Relaxed surfaces of NdCd4 (Imma)

Miller indices refer to the conventional cell with roughly a = 4.9 Å, b = 6.8 Å, c = 14.9 Å. A slab's termination, or an adsorbate's site, needn't be the most stable one. Unless it was free, the lattice is the bulk crystal's, which may come from another functional.

A (011) slab with N added as an adsorbate (32 Cd, 1 N and 8 Nd atoms), relaxed in RPBE with the first 29 atoms held:
41
Lattice="8.7189 0 0 -2.8587 9.5669 0 0 0 28.0805" pbc="T T F"
Cd 4.748 9.217 6.934
Cd 0.049 2.448 7.571
Cd -1.482 7.511 7.562
Cd 3.248 3.588 7.739
Cd 1.82 8.347 7.768
Cd 1.036 5.52 8.284
Cd 2.573 0.764 8.422
Nd 5.79 1.735 8.795
Nd 4.344 6.503 8.833
Cd 7.229 4.762 9.797
Cd 5.821 9.557 10.061
Nd 1.401 3.046 10.506
Nd -0.029 7.787 10.503
Cd 4.618 3.981 10.937
Cd 3.132 8.754 10.892
Cd 3.996 1.201 11.593
Cd 2.558 5.972 11.664
Cd 7.196 2.179 11.911
Cd 5.77 6.913 11.932
Cd -0.12 5.161 12.729
Cd 1.417 0.437 12.851
Cd 1.387 8.252 13.649
Cd 2.82 3.419 13.67
Cd 4.599 9.193 13.917
Cd 6.02 4.397 13.987
Cd 5.397 1.617 14.643
Cd 4.025 6.411 14.689
Nd -0.104 2.552 15.075
Nd -1.533 7.378 15.078
Cd 1.344 5.599 15.488
Cd 2.738 0.829 15.601
Cd -1.309 4.894 17.1
Nd 2.73 9.14 17.136
Nd 4.41 3.351 17.199
Cd 0.402 0.009 17.305
Cd 5.236 6.785 17.741
Cd -0.077 7.533 18.028
N 5.274 1.53 18.109
Cd 1.279 3.386 18.092
Cd 7.358 2.173 18.195
Cd 2.5 6.036 18.645

A (011) slab with N added as an adsorbate (32 Cd, 1 N and 8 Nd atoms), relaxed in RPBE with the first 29 atoms held:
41
Lattice="8.7189 0 0 -2.8587 9.5669 0 0 0 28.0805" pbc="T T F"
Cd 4.748 9.217 6.934
Cd 0.049 2.448 7.571
Cd -1.482 7.511 7.562
Cd 3.248 3.588 7.739
Cd 1.82 8.347 7.768
Cd 1.036 5.52 8.284
Cd 2.573 0.764 8.422
Nd 5.79 1.735 8.795
Nd 4.344 6.503 8.833
Cd 7.229 4.762 9.797
Cd 5.821 9.557 10.061
Nd 1.401 3.046 10.506
Nd -0.029 7.787 10.503
Cd 4.618 3.981 10.937
Cd 3.132 8.754 10.892
Cd 3.996 1.201 11.593
Cd 2.558 5.972 11.664
Cd 7.196 2.179 11.911
Cd 5.77 6.913 11.932
Cd -0.12 5.161 12.729
Cd 1.417 0.437 12.851
Cd 1.387 8.252 13.649
Cd 2.82 3.419 13.67
Cd 4.599 9.193 13.917
Cd 6.02 4.397 13.987
Cd 5.397 1.617 14.643
Cd 4.025 6.411 14.689
Nd -0.104 2.552 15.075
Nd -1.533 7.378 15.078
Cd 1.316 5.585 15.5
Cd 2.635 0.793 15.891
Nd 4.173 3.622 16.896
Nd 2.668 8.825 16.873
N 4.878 1.447 17.097
Cd -1.401 4.85 17.101
Cd -2.706 9.522 17.318
Cd 5.198 6.747 17.827
Cd 6.983 2.075 17.917
Cd 1.127 3.234 18.112
Cd -0.194 7.514 18.066
Cd 2.349 5.957 18.713

A (011) slab (32 Cd and 8 Nd atoms), relaxed in RPBE with the first 29 atoms held:
40
Lattice="8.7189 0 0 -2.8587 9.5669 0 0 0 28.0805" pbc="T T F"
Cd 4.748 9.217 6.934
Cd 0.049 2.448 7.571
Cd -1.482 7.511 7.562
Cd 3.248 3.588 7.739
Cd 1.82 8.347 7.768
Cd 1.036 5.52 8.284
Cd 2.573 0.764 8.422
Nd 5.79 1.735 8.795
Nd 4.344 6.503 8.833
Cd 7.229 4.762 9.797
Cd 5.821 9.557 10.061
Nd 1.401 3.046 10.506
Nd -0.029 7.787 10.503
Cd 4.618 3.981 10.937
Cd 3.132 8.754 10.892
Cd 3.996 1.201 11.593
Cd 2.558 5.972 11.664
Cd 7.196 2.179 11.911
Cd 5.77 6.913 11.932
Cd -0.12 5.161 12.729
Cd 1.417 0.437 12.851
Cd 1.387 8.252 13.649
Cd 2.82 3.419 13.67
Cd 4.599 9.193 13.917
Cd 6.02 4.397 13.987
Cd 5.397 1.617 14.643
Cd 4.025 6.411 14.689
Nd -0.104 2.552 15.075
Nd -1.533 7.378 15.078
Cd 1.337 5.608 15.506
Cd 2.794 0.836 15.802
Nd 2.824 8.669 16.747
Nd 4.236 3.875 16.781
Cd -1.265 4.842 17.158
Cd 0.265 0.088 17.297
Cd 6.769 2.018 17.85
Cd 5.345 6.823 17.815
Cd 1.262 3.152 18.001
Cd -0.075 7.668 18.019
Cd 2.412 5.957 18.629
